Relaxed surfaces of PNBaSr2 (P63/mmc)

Miller indices refer to the conventional cell with roughly a = 7.2 Å, c = 18.2 Å. A slab's termination, or an adsorbate's site, needn't be the most stable one. Unless it was free, the lattice is the bulk crystal's, which may come from another functional.

A (10-10) slab (12 Ba, 12 N, 12 P and 24 Sr atoms), relaxed in r2SCAN with the first 24 atoms held:
60
Lattice="7.1555 0 0 0 18.2892 0 0 0 28.1734" pbc="T T F"
Sr 1.769 10.575 12.033
Sr 5.387 10.575 12.033
Sr 1.769 16.858 12.033
Sr 5.387 16.858 12.033
P 0 1.247 13.054
Sr 3.578 1.431 13.077
Sr 3.578 7.714 13.077
P 0 7.898 13.054
N 0 12.106 13.054
N 0 15.328 13.054
Ba 1.807 4.572 14.097
Ba 5.349 4.572 14.097
Ba 1.771 13.717 14.077
Ba 5.384 13.717 14.077
N 3.578 2.961 15.12
N 3.578 6.184 15.12
P 3.578 10.392 15.12
Sr 0 10.575 15.096
Sr 0 16.858 15.096
P 3.578 17.042 15.12
Sr 1.809 1.431 16.141
Sr 5.346 1.431 16.141
Sr 1.809 7.714 16.141
Sr 5.346 7.714 16.141
Ba 1.697 4.572 8.057
Ba 5.458 4.572 8.057
N 0 3.01 8.966
N 0 6.134 8.966
Sr 3.578 11.212 9.159
Sr 3.578 16.222 9.159
P 0 10.525 9.439
P 0 16.909 9.439
Sr 1.616 1.189 9.866
Sr 5.539 1.189 9.866
Sr 1.616 7.955 9.866
Sr 5.539 7.955 9.866
N 3.578 9.283 10.71
Ba 0 13.717 10.694
N 3.578 18.151 10.71
P 3.578 4.572 10.832
Ba 0 4.572 11.063
P 3.578 13.717 11.107
P 0 4.572 17.067
Ba 3.578 13.717 17.11
P 0 13.717 17.342
N 0 0.138 17.463
Ba 3.578 4.572 17.48
N 0 9.007 17.463
Sr 1.962 10.334 18.308
Sr 5.194 10.334 18.308
Sr 1.962 17.1 18.308
Sr 5.194 17.1 18.308
P 3.578 1.38 18.735
P 3.578 7.765 18.735
Sr 0 2.068 19.014
Sr 0 7.077 19.014
N 3.578 12.155 19.207
N 3.578 15.279 19.207
Ba 1.88 13.717 20.116
Ba 5.275 13.717 20.116

A (10-10) slab (12 Ba, 12 N, 12 P and 24 Sr atoms), relaxed in r2SCAN with the first 20 atoms held:
60
Lattice="7.1555 0 0 0 18.2892 0 0 0 27.1696" pbc="T T F"
Sr 1.769 1.431 12.008
Sr 5.387 1.431 12.008
Sr 1.769 7.714 12.008
Sr 5.387 7.714 12.008
Ba 0 4.572 13.032
N 3.578 0 13.052
P 3.578 4.572 13.052
N 3.578 9.145 13.052
Ba 0 13.717 13.073
P 3.578 13.717 13.052
Sr 1.769 10.575 14.097
Sr 5.387 10.575 14.097
Sr 1.769 16.858 14.097
Sr 5.387 16.858 14.097
P 0 1.247 15.118
Sr 3.578 1.431 15.141
Sr 3.578 7.714 15.141
P 0 7.898 15.118
N 0 12.106 15.118
N 0 15.328 15.118
Sr 1.919 10.345 8.122
Sr 5.237 10.345 8.122
Sr 1.919 17.089 8.122
Sr 5.237 17.089 8.122
N 3.578 11.875 8.895
N 3.578 15.558 8.895
Sr 0 1.538 8.969
Sr 0 7.607 8.969
P 3.578 1.234 9.205
P 3.578 7.911 9.205
Ba 1.86 13.717 9.435
Ba 5.296 13.717 9.435
Ba 1.901 4.572 9.993
Ba 5.254 4.572 9.993
P 0 10.312 10.631
P 0 17.122 10.631
N 0 2.964 10.795
N 0 6.18 10.795
Sr 3.578 10.806 11.185
Sr 3.578 16.628 11.185
Ba 1.805 13.717 16.106
Ba 5.351 13.717 16.106
Ba 1.804 4.572 16.257
Ba 5.351 4.572 16.257
P 3.578 10.505 16.788
P 3.578 16.929 16.788
N 3.578 2.916 17.344
N 3.578 6.228 17.344
Sr 0 10.991 17.612
Sr 0 16.443 17.612
Sr 1.739 1.267 18.097
Sr 5.416 1.267 18.097
Sr 1.739 7.878 18.097
Sr 5.416 7.878 18.097
P 0 4.572 18.74
P 0 13.717 18.862
N 0 0.078 18.995
N 0 9.066 18.995
Ba 3.578 4.572 19.355
Ba 3.578 13.717 19.401

A (10-11) slab (24 Ba, 24 N, 24 P and 48 Sr atoms), relaxed in r2SCAN with the first 46 atoms held:
120
Lattice="14.3111 0 0 3.5778 19.3106 0 0 0 27.5383" pbc="T T F"
N 3.578 13.855 11.841
N 10.733 13.855 11.841
P 7.156 8.516 12.213
P 14.311 8.516 12.213
Sr 3.578 8.698 12.25
Sr 10.733 8.698 12.25
P 3.578 2.342 12.302
Ba 7.156 2.348 12.283
P 10.733 2.342 12.302
Ba 14.311 2.348 12.283
Sr 1.769 5.652 12.321
Sr 5.387 5.652 12.321
Sr 8.924 5.652 12.321
Sr 12.542 5.652 12.321
Ba 5.349 12 12.292
Ba 8.962 12 12.292
Ba 12.505 12 12.292
Ba 16.118 12 12.292
P 3.578 17.84 13.191
P 10.733 17.84 13.191
Sr 7.156 18.007 13.272
Sr 14.311 18.007 13.272
N 3.578 6.672 13.769
N 10.733 6.672 13.769
Sr 3.578 14.649 14.266
Sr 10.733 14.649 14.266
P 7.156 14.815 14.347
P 14.311 14.815 14.347
Ba 1.807 1.344 15.246
Ba 5.349 1.344 15.246
Ba 8.962 1.344 15.246
Ba 12.505 1.344 15.246
Sr 1.769 7.692 15.218
Sr 5.387 7.692 15.218
Sr 8.924 7.692 15.218
Sr 12.542 7.692 15.218
P 3.578 11.003 15.236
P 10.733 11.003 15.236
Sr 3.578 4.647 15.288
Sr 10.733 4.647 15.288
P 7.156 4.828 15.325
P 14.311 4.828 15.325
Ba 7.156 10.996 15.256
Ba 14.311 10.996 15.256
N 7.156 18.801 15.698
N 14.311 18.801 15.698
N 14.567 8.854 8.374
Sr 2.861 9.015 8.49
Sr 7.48 15.99 8.515
Sr 14.573 16.126 8.525
Sr 12.047 8.984 8.773
P 3.387 16.489 8.974
P 10.554 16.53 8.977
Ba 3.557 13.114 9.246
Ba 10.852 13.232 9.238
Ba 5.357 3.287 9.442
Ba 12.584 3.29 9.423
Ba 1.816 3.226 9.492
Ba 8.954 3.368 9.462
Sr 14.758 6.809 9.522
Sr 6.999 6.784 9.628
P 10.29 6.68 9.704
Sr 8.5 10.04 9.661
P 3.665 6.385 9.796
N 14.318 1.513 9.924
Sr 14.767 10.555 9.901
P 7.238 13.18 9.853
P 14.235 13.516 9.924
N 7.165 1.562 9.964
Sr 5.133 18.724 10.092
Sr 12.299 18.808 10.14
Sr 9.094 18.837 10.335
N 2.983 10.685 10.41
Sr 16.272 18.841 10.38
N 10.637 10.662 10.456
N 7.142 17.309 10.618
N 7.113 4.644 10.698
N 14.302 4.554 10.725
N 14.282 17.4 10.665
Sr 5.302 15.583 11.311
Sr 12.471 15.64 11.372
Sr 8.902 15.533 11.501
Sr 16.047 15.546 11.497
Sr 8.986 17.122 16.038
Sr 16.153 17.109 16.041
Sr 5.418 17.015 16.166
Sr 12.587 17.073 16.227
N 7.198 8.701 16.84
N 14.32 8.791 16.813
N 3.607 15.255 16.874
N 10.747 15.346 16.92
N 3.674 2.682 17.082
N 11.328 2.659 17.128
Sr 8.795 13.818 17.203
Sr 15.928 13.815 17.158
Sr 5.59 13.847 17.399
Sr 12.756 13.931 17.446
Sr 13.855 2.789 17.637
N 7.146 11.783 17.574
N 14.304 11.832 17.615
P 3.654 19.139 17.614
P 7.073 0.164 17.685
P 10.646 6.959 17.742
P 4.021 6.665 17.835
Sr 5.812 3.305 17.877
Sr 7.312 6.561 17.91
Sr 13.864 6.536 18.016
Ba 12.495 10.119 18.046
Ba 5.357 9.977 18.076
Ba 8.954 10.058 18.096
Ba 16.038 10.055 18.116
Ba 3.459 0.113 18.3
Ba 10.754 0.231 18.292
P 7.335 16.125 18.561
P 14.502 16.166 18.564
Sr 2.264 4.361 18.765
Sr 11.45 4.33 19.048
Sr 3.315 16.529 19.014
Sr 10.409 16.665 19.023
N 14.055 4.49 19.164

A (11-22) slab (24 Ba, 24 N, 24 P and 48 Sr atoms), relaxed in r2SCAN with the first 54 atoms held:
120
Lattice="12.3937 0 0 0 19.6392 0 0 0 30.0361" pbc="T T F"
P 2.066 5.767 12.141
P 4.131 15.586 12.141
Sr 8.286 5.938 12.208
Sr 10.305 15.757 12.208
Sr 1.044 2.629 12.812
Sr 7.241 2.614 12.85
N 10.328 7.363 12.765
Sr 5.152 12.448 12.812
Sr 11.349 12.433 12.85
N 8.262 17.183 12.765
P 6.197 8.863 13.352
Ba 12.373 8.863 13.352
P 0 18.683 13.352
Ba 6.217 18.683 13.352
N 8.262 0.544 13.939
Sr 5.152 5.279 13.892
Sr 11.349 5.293 13.855
N 10.328 10.364 13.939
Sr 1.044 15.098 13.892
Sr 7.241 15.113 13.855
Sr 10.305 1.969 14.497
Sr 8.286 11.789 14.497
P 4.131 2.14 14.564
P 2.066 11.96 14.564
N 0 3.302 15.018
Ba 3.109 8.205 15.034
Ba 9.305 8.218 15.002
N 6.197 13.121 15.018
Ba 3.088 18.025 15.034
Ba 9.285 18.038 15.002
P 8.262 4.463 15.472
Sr 2.089 4.634 15.539
P 10.328 14.283 15.472
Sr 4.108 14.454 15.539
Sr 7.241 1.325 16.144
N 4.131 6.059 16.097
Sr 11.349 11.145 16.144
N 2.066 15.879 16.097
Sr 1.044 1.31 16.182
Sr 5.152 11.13 16.182
P 0 7.56 16.684
Ba 6.177 7.56 16.684
Ba 0.02 17.379 16.684
P 6.197 17.379 16.684
Sr 5.152 3.99 17.186
Sr 11.349 3.975 17.224
Sr 1.044 13.809 17.186
Sr 7.241 13.795 17.224
N 4.131 9.06 17.271
N 2.066 18.88 17.271
Sr 4.108 0.666 17.829
Sr 2.089 10.485 17.829
P 10.328 0.837 17.896
P 8.262 10.656 17.896
Sr 4.069 7.029 7.297
Sr 3.178 16.691 7.535
P 4.202 4.303 8.341
P 1.859 13.969 8.35
Ba 3.653 0.937 8.414
Ba 2.533 10.936 8.353
N 5.198 16.146 8.424
N 4.32 8.44 9.108
N 2.107 18.437 9.237
Sr 4.854 14.03 9.36
Sr 7.021 3.511 9.484
Sr 11.513 13.243 9.517
Sr 1.424 4.013 9.581
Ba 0.175 0.279 9.802
Ba 6.076 10.193 9.874
Sr 6.328 17.095 10.138
N 2.048 1.872 10.427
N 4.086 11.516 10.433
Sr 1.471 16.091 10.396
P 6.127 0.704 10.506
P 0.07 10.361 10.472
Sr 4.73 6.334 10.582
Sr 11.629 6.699 10.791
P 10.466 3.737 11.195
Ba 3.081 9.224 11.324
Sr 4.172 2.933 11.429
Sr 2.082 12.836 11.365
Ba 3.041 18.985 11.475
N 6.248 4.584 11.567
P 8.4 13.01 11.558
N 12.354 14.414 11.584
Ba 9.327 9.781 11.657
Ba 9.206 19.381 11.694
Ba 3.009 16.682 18.342
Ba 3.131 6.643 18.379
N 6.157 2.009 18.452
P 2.203 3.413 18.478
N 0.052 11.839 18.469
Sr 10.369 13.49 18.607
Ba 9.238 17.078 18.561
Sr 8.279 3.587 18.671
Ba 9.278 7.2 18.713
P 4.269 12.686 18.841
Sr 5.432 9.724 19.245
Sr 10.927 10.089 19.454
P 12.324 15.719 19.53
Sr 7.668 0.332 19.64
N 10.283 4.908 19.604
P 6.267 6.062 19.564
N 8.245 14.552 19.609
Sr 0.131 18.968 19.899
Ba 12.273 6.23 20.162
Ba 6.372 16.144 20.234
Sr 5.316 3.18 20.519
Sr 7.621 12.411 20.455
Sr 0.824 12.912 20.552
Sr 11.051 2.393 20.677
N 8.304 17.625 20.799
N 10.516 7.983 20.928
N 11.395 0.278 21.612
Ba 9.85 15.486 21.622
P 8.056 2.454 21.686
Ba 8.73 5.487 21.683
P 10.399 12.12 21.695
Sr 9.375 19.371 22.501
Sr 10.266 9.394 22.74

A (11-23) slab (24 Ba, 24 N, 24 P and 48 Sr atoms), relaxed in r2SCAN with the first 57 atoms held:
120
Lattice="12.3937 0 0 6.1969 21.2061 0 0 0 29.655" pbc="T T F"
Sr 11.349 6.415 12.449
P 16.525 16.849 12.373
Sr 5.152 6.394 12.483
P 6.197 10.019 12.513
Ba 12.373 10.019 12.513
Sr 5.152 13.644 12.543
Sr 10.305 17.008 12.466
Ba 9.285 20.613 12.528
Ba 15.482 20.631 12.498
Sr 10.305 3.031 12.56
Sr 11.349 13.624 12.578
P 4.131 3.19 12.653
N 8.262 18.327 13.241
N 12.394 4.265 13.285
N 10.328 11.409 13.329
P 8.262 5.341 13.916
Sr 2.089 5.499 14.009
Ba 9.305 9.123 14.041
Sr 7.241 16.112 13.991
Sr 13.438 16.092 14.026
Sr 1.044 2.115 14.121
Sr 7.241 2.136 14.086
Ba 3.109 9.105 14.071
Sr 8.286 12.729 14.103
Ba 6.217 19.717 14.056
P 12.394 19.717 14.056
P 14.459 12.887 14.196
N 4.131 6.819 14.783
N 6.197 13.963 14.827
N 8.262 21.107 14.872
Sr 5.152 4.604 15.534
P 10.328 15.038 15.459
Sr 4.108 1.22 15.646
Sr 11.349 4.583 15.569
Ba 6.177 8.208 15.599
P 12.394 8.208 15.599
Sr 11.349 11.834 15.629
Sr 16.502 15.197 15.552
Ba 9.285 18.82 15.584
Ba 15.482 18.803 15.614
P 10.328 1.379 15.739
Sr 5.152 11.813 15.664
N 14.459 16.517 16.326
N 6.197 2.454 16.37
N 4.131 9.598 16.414
P 2.066 3.53 17.002
Sr 8.286 3.688 17.094
Ba 3.109 7.312 17.127
Sr 7.241 14.281 17.112
Sr 13.438 14.302 17.077
P 6.197 17.906 17.142
Ba 12.414 17.906 17.142
Sr 1.044 0.325 17.172
Sr 7.241 0.305 17.206
Ba 9.305 7.294 17.157
Sr 14.483 10.918 17.189
P 8.262 11.076 17.282
Sr 14.487 18.878 7.765
Ba 15.077 12.472 7.99
P 14.454 16.013 8.396
N 4.189 10.357 8.745
Sr 4.542 7.968 9.109
Ba 6.099 11.725 9.427
Sr 11.661 15.099 9.37
Ba 9.818 1.098 9.483
Sr 11.824 7.624 9.459
Sr 4.807 15.466 9.536
N 14.408 20.056 9.797
Sr 4.089 4.587 9.942
P 10.375 4.892 9.989
P 12.499 12.15 9.978
N 4.172 13.246 10.126
N 5.958 6.005 10.171
Ba 6.339 0.245 10.756
Sr 8.259 7.245 10.797
Ba 9.529 11.004 10.824
Sr 7.527 4.051 10.936
P 2.115 6.902 10.926
Ba 15.516 10.689 10.897
Sr 13.971 17.717 10.927
Sr 13.163 3.768 10.998
P 8.081 14.991 11.123
Sr 14.435 14.215 11.216
Sr 6.895 17.918 11.174
N 10.428 8.578 11.27
P 12.288 0.566 11.489
N 8.27 1.647 11.59
N 12.37 15.818 11.627
N 10.346 5.011 18.027
N 12.398 12.09 17.978
P 6.299 6.071 18.125
P 3.968 13.497 18.209
N 14.369 19.363 18.293
Sr 10.283 13.652 18.504
Sr 11.042 2.641 18.718
Sr 5.448 2.927 18.662
P 10.285 21.026 18.668
Sr 10.795 10.251 18.844
Ba 15.298 16.774 18.809
Ba 9.238 17.199 18.766
Ba 12.136 6.527 18.948
Sr 16.534 20.614 18.856
Sr 6.17 9.268 18.956
N 0.252 0.723 19.472
N 8.193 14.764 19.476
P 12.253 15.847 19.631
P 8.213 1.782 19.66
Sr 2.13 2.11 19.682
N 10.135 7.807 19.665
Sr 12.966 20.199 20.146
Ba 8.711 5.636 20.168
Sr 13.16 12.924 20.247
Ba 6.281 16.172 20.237
Sr 7.456 12.291 20.261
Sr 7.88 19.955 20.572
N 7.118 10.005 20.873
N 8.179 17.603 20.909
P 10.413 12.091 21.233
Sr 9.183 9.316 21.637
Ba 9.709 15.398 21.654
